Relaxed point defects in Sc6Ni15Si7 (R-3m)

Each is one defect in a periodic cell, named by the atoms that it adds and removes. Nearby atoms may have rearranged, and its site needn't be the most stable one. Unless it was free, the lattice is the bulk crystal's, which may come from another functional.

One interstitial He atom (HeNi30Sc12Si14), relaxed in r2SCAN with the lattice free:
57
Lattice="4.0167 -6.9571 0 0 -13.9143 0 8.0334 -4.6381 -13.231" pbc="T T T"
Si 10.126 -21.982 -13.107
Si 9.957 -15.025 -13.107
Si 8.033 -11.693 -13.107
Ni 10.82 -16.944 -12.078
Ni 9.264 -9.987 -12.078
Ni 8.033 -7.855 -12.078
Sc 9.693 -19.51 -11.87
Sc 8.033 -16.637 -11.87
Sc 10.391 -12.553 -11.87
Ni 10.101 -21.997 -10.656
Ni 9.983 -15.04 -10.656
Ni 8.033 -11.663 -10.656
Si 8.033 -13.914 -10.248
Ni 8.033 -18.552 -9.89
Si 6.048 -10.423 -9.897
Si 10.019 -10.423 -9.897
Si 8.033 -6.983 -9.897
Ni 8.033 -9.276 -9.795
Ni 8.033 -16.205 -9.262
Ni 6.049 -12.769 -9.262
Ni 6.001 -5.812 -9.262
Sc 5.966 -15.108 -7.995
Sc 8.033 -11.527 -7.995
Sc 6.084 -8.151 -7.995
He 8.033 -13.914 -7.775
Ni 8.033 -20.023 -7.715
Ni 6.76 -17.817 -7.715
Ni 5.29 -10.86 -7.715
Ni 8.033 -9.276 -7.002
Si 6.119 -19.658 -6.472
Si 5.931 -12.701 -6.472
Si 4.017 -9.385 -6.472
Ni 6.789 -14.633 -5.436
Ni 5.262 -7.676 -5.436
Ni 4.017 -5.52 -5.436
Sc 5.692 -17.201 -5.225
Sc 4.017 -14.299 -5.225
Sc 6.358 -10.243 -5.225
Ni 6.082 -19.679 -4.024
Ni 5.968 -12.722 -4.024
Ni 4.017 -9.342 -4.024
Si 4.017 -11.595 -3.355
Si 4.017 -18.579 -3.259
Si 1.985 -15.061 -3.259
Si 2.031 -8.103 -3.259
Ni 4.017 -16.233 -3.248
Ni 4.017 -6.957 -3.171
Ni 4.017 -13.871 -2.604
Ni 2.046 -10.458 -2.604
Ni 1.971 -3.5 -2.604
Sc 1.988 -12.766 -1.37
Sc 4.017 -9.253 -1.37
Sc 2.028 -5.809 -1.37
Ni 4.017 -17.705 -1.095
Ni 2.742 -15.498 -1.095
Ni 1.274 -8.541 -1.095
Ni 4.017 -6.957 -0.442
